Relaxed crystal structures

Ba5P9 (Fdd2), relaxed in r2SCAN+rVV10:
{"group": "Fdd2", "cell": {"a": 15.687, "b": 18.969, "c": 10.256}, "sites": [["Ba", "8a", 0, 0, 0], ["Ba", "16b", 0.0125, 0.1828, 0.7677], ["Ba", "16b", 0.0155, 0.1088, 0.3641], ["P", "8a", 0, 0, 0.6165], ["P", "16b", 0.04, 0.3238, 0.5917], ["P", "16b", 0.0979, 0.1754, 0.0594], ["P", "16b", 0.1058, 0.2394, 0.491], ["P", "16b", 0.1145, 0.0284, 0.73]]}

Sc3ZrP4 (Pm-3m), relaxed in r2SCAN+rVV10:
{"group": "Pm-3m", "cell": {"a": 5.291}, "sites": [["Zr", "1a", 0, 0, 0], ["Sc", "3c", 0, 0.5, 0.5], ["P", "1b", 0.5, 0.5, 0.5], ["P", "3d", 0.5, 0, 0]]}

SiB31P32 (P-43m), relaxed in r2SCAN+rVV10:
{"group": "P-43m", "cell": {"a": 9.107}, "sites": [["Si", "1a", 0, 0, 0], ["B", "1b", 0.5, 0.5, 0.5], ["B", "3c", 0, 0.5, 0.5], ["B", "3d", 0.5, 0, 0], ["B", "12i", 0.2536, 0.2536, -0.0007], ["B", "12i", 0.2502, 0.2502, 0.5002], ["P", "4e", 0.1376, 0.1376, 0.1376], ["P", "4e", 0.625, 0.625, 0.625], ["P", "12i", 0.3767, 0.3767, 0.1251], ["P", "12i", 0.1251, 0.1251, 0.6243]]}

LiB32P32 (P-43m), relaxed in r2SCAN+rVV10:
{"group": "P-43m", "cell": {"a": 9.083}, "sites": [["Li", "1a", 0, 0, 0], ["B", "4e", 0.1283, 0.1283, 0.1283], ["B", "4e", 0.6249, 0.6249, 0.6249], ["B", "12i", 0.3754, 0.3754, 0.1249], ["B", "12i", 0.126, 0.126, 0.6238], ["P", "6f", 0.2558, 0, 0], ["P", "6g", 0.2501, 0.5, 0.5], ["P", "12h", 0.2507, 0.5, 0], ["P", "4e", 0.2516, 0.2516, 0.2516], ["P", "4e", 0.7498, 0.7498, 0.7498]]}

GeB39P40 (P-4), relaxed in r2SCAN+rVV10:
{"group": "P-4", "cell": {"a": 10.179, "c": 9.103}, "sites": [["Ge", "1a", 0, 0, 0], ["B", "1b", 0, 0, 0.5], ["B", "1c", 0.5, 0.5, 0], ["B", "1d", 0.5, 0.5, 0.5], ["B", "4h", 0.201, 0.3985, 0.0001], ["B", "4h", 0.3056, 0.1012, -0.0004], ["B", "4h", 0.2013, 0.4028, 0.4999], ["B", "4h", 0.3002, 0.1003, 0.5007], ["B", "2g", 0, 0.5, 0.2499], ["B", "2g", 0, 0.5, 0.7495], ["B", "4h", 0.2033, 0.8978, 0.2545], ["B", "4h", 0.4003, 0.3008, 0.2498], ["B", "4h", 0.1016, 0.2037, 0.2545], ["B", "4h", 0.3003, 0.6, 0.2495], ["P", "4h", 0.1689, 0.0562, 0.1407], ["P", "4h", 0.5466, 0.8488, 0.1253], ["P", "4h", 0.9492, 0.6495, 0.1249], ["P", "4h", 0.3504, 0.45, 0.1247], ["P", "4h", 0.7502, 0.2506, 0.1248], ["P", "4h", 0.15, 0.0499, 0.6244], ["P", "4h", 0.5508, 0.8495, 0.6263], ["P", "4h", 0.949, 0.6477, 0.622], ["P", "4h", 0.3506, 0.4505, 0.6255], ["P", "4h", 0.7474, 0.2515, 0.6224]]}

GeB31P32H (R3m), no spin, relaxed in r2SCAN+rVV10:
{"group": "R3m", "cell": {"a": 12.936, "c": 15.76}, "sites": [["Ge", "3a", 0, 0, 0.986], ["H", "3a", 0, 0, 0.8817], ["B", "3a", 0, 0, 0.5002], ["B", "9b", 0.8334, 0.1666, 0.1667], ["B", "9b", 0.1662, 0.8338, 0.3326], ["B", "9b", 0.0841, 0.9159, 0.1674], ["B", "9b", 0.9143, 0.0857, 0.8314], ["B", "18c", 0.2561, 0.0005, 0.0006], ["B", "9b", 0.9168, 0.0832, 0.333], ["B", "9b", 0.0832, 0.9168, 0.6672], ["B", "18c", 0.7509, 0.0004, 0.4999], ["P", "3a", 0, 0, 0.1333], ["P", "3a", 0, 0, 0.6257], ["P", "9b", 0.8335, 0.1665, 0.2917], ["P", "9b", 0.1652, 0.8348, 0.4565], ["P", "9b", 0.0837, 0.9163, 0.2916], ["P", "9b", 0.9035, 0.0965, 0.955], ["P", "18c", 0.2507, 0.0002, 0.1254], ["P", "9b", 0.9167, 0.0833, 0.4582], ["P", "9b", 0.0836, 0.9164, 0.7925], ["P", "18c", 0.753, 0.0029, 0.6252]]}

GeB31P32 (P-43m), relaxed in r2SCAN+rVV10:
{"group": "P-43m", "cell": {"a": 9.115}, "sites": [["Ge", "1a", 0, 0, 0], ["B", "1b", 0.5, 0.5, 0.5], ["B", "3c", 0, 0.5, 0.5], ["B", "3d", 0.5, 0, 0], ["B", "12i", 0.254, 0.254, -0.0004], ["B", "12i", 0.2502, 0.2502, 0.5003], ["P", "4e", 0.1403, 0.1403, 0.1403], ["P", "4e", 0.625, 0.625, 0.625], ["P", "12i", 0.377, 0.377, 0.1251], ["P", "12i", 0.125, 0.125, 0.6245]]}

SiB31P32H (R3m), no spin, relaxed in r2SCAN+rVV10:
{"group": "R3m", "cell": {"a": 12.896, "c": 15.789}, "sites": [["Si", "3a", 0, 0, 1.0071], ["H", "3a", 0, 0, 0.2484], ["B", "3a", 0, 0, 0.4998], ["B", "9b", 0.8334, 0.1666, 0.1667], ["B", "9b", 0.1669, 0.8331, 0.3338], ["B", "9b", 0.0867, 0.9133, 0.1683], ["B", "9b", 0.9157, 0.0843, 0.8314], ["B", "18c", 0.2533, 0, 0], ["B", "9b", 0.916, 0.084, 0.3341], ["B", "9b", 0.0833, 0.9167, 0.6666], ["B", "18c", 0.75, -0.0003, 0.5], ["P", "3a", 0, 0, 0.1502], ["P", "3a", 0, 0, 0.6249], ["P", "9b", 0.8334, 0.1666, 0.2917], ["P", "9b", 0.1663, 0.8337, 0.4575], ["P", "9b", 0.0841, 0.9159, 0.2931], ["P", "9b", 0.9095, 0.0905, 0.9548], ["P", "18c", 0.2508, -0.0001, 0.125], ["P", "9b", 0.9165, 0.0835, 0.4585], ["P", "9b", 0.0835, 0.9165, 0.7916], ["P", "18c", 0.7517, 0.0017, 0.625]]}

ScHf3P4 (Pm-3m), relaxed in r2SCAN+rVV10:
{"group": "Pm-3m", "cell": {"a": 5.226}, "sites": [["Sc", "1a", 0, 0, 0], ["Hf", "3c", 0, 0.5, 0.5], ["P", "1b", 0.5, 0.5, 0.5], ["P", "3d", 0.5, 0, 0]]}

ScHfP2 (I41/amd), relaxed in r2SCAN+rVV10:
{"group": "I4_1/amd", "origin": 1, "cell": {"a": 5.239, "c": 10.521}, "sites": [["Sc", "4a", 0, 0, 0], ["Hf", "4b", 0, 0, 0.5], ["P", "8e", 0, 0, 0.2505]]}

SiB39P40 (P-4), relaxed in r2SCAN+rVV10:
{"group": "P-4", "cell": {"a": 10.172, "c": 9.097}, "sites": [["Si", "1a", 0, 0, 0], ["B", "1b", 0, 0, 0.5], ["B", "1c", 0.5, 0.5, 0], ["B", "1d", 0.5, 0.5, 0.5], ["B", "4h", 0.2008, 0.3989, 0.0002], ["B", "4h", 0.3049, 0.1011, -0.0007], ["B", "4h", 0.2011, 0.4022, 0.4999], ["B", "4h", 0.3002, 0.1003, 0.5005], ["B", "2g", 0, 0.5, 0.2501], ["B", "2g", 0, 0.5, 0.7497], ["B", "4h", 0.2028, 0.8978, 0.2539], ["B", "4h", 0.4003, 0.3006, 0.2499], ["B", "4h", 0.1011, 0.2034, 0.254], ["B", "4h", 0.3003, 0.5999, 0.2497], ["P", "4h", 0.1655, 0.0551, 0.1379], ["P", "4h", 0.5472, 0.849, 0.1253], ["P", "4h", 0.9493, 0.6494, 0.1249], ["P", "4h", 0.3503, 0.45, 0.1248], ["P", "4h", 0.7499, 0.2507, 0.1249], ["P", "4h", 0.15, 0.05, 0.6242], ["P", "4h", 0.5506, 0.8496, 0.6259], ["P", "4h", 0.9492, 0.648, 0.6225], ["P", "4h", 0.3505, 0.4504, 0.6253], ["P", "4h", 0.7478, 0.2513, 0.6228]]}

SiB31P32 (R3m), relaxed in r2SCAN+rVV10:
{"group": "R3m", "cell": {"a": 12.881, "c": 15.754}, "sites": [["P", "3a", 0, 0, 0], ["B", "3a", 0, 0, 0.4998], ["B", "9b", 0.8335, 0.1665, 0.1665], ["B", "9b", 0.1667, 0.8333, 0.3338], ["B", "9b", 0.0866, 0.9134, 0.1683], ["B", "9b", 0.916, 0.084, 0.8309], ["B", "18c", 0.2522, -0.0009, 0.0005], ["B", "9b", 0.9168, 0.0832, 0.3331], ["B", "9b", 0.0832, 0.9168, 0.6665], ["B", "18c", 0.75, -0.0006, 0.4996], ["Si", "3a", 0, 0, 0.1398], ["P", "3a", 0, 0, 0.6249], ["P", "9b", 0.8337, 0.1663, 0.2913], ["P", "9b", 0.1661, 0.8339, 0.4577], ["P", "9b", 0.0841, 0.9159, 0.2921], ["P", "9b", 0.9086, 0.0914, 0.9538], ["P", "18c", 0.2504, -0.0006, 0.1256], ["P", "9b", 0.9167, 0.0833, 0.4581], ["P", "9b", 0.0836, 0.9164, 0.7914], ["P", "18c", 0.7513, 0.001, 0.6248]]}
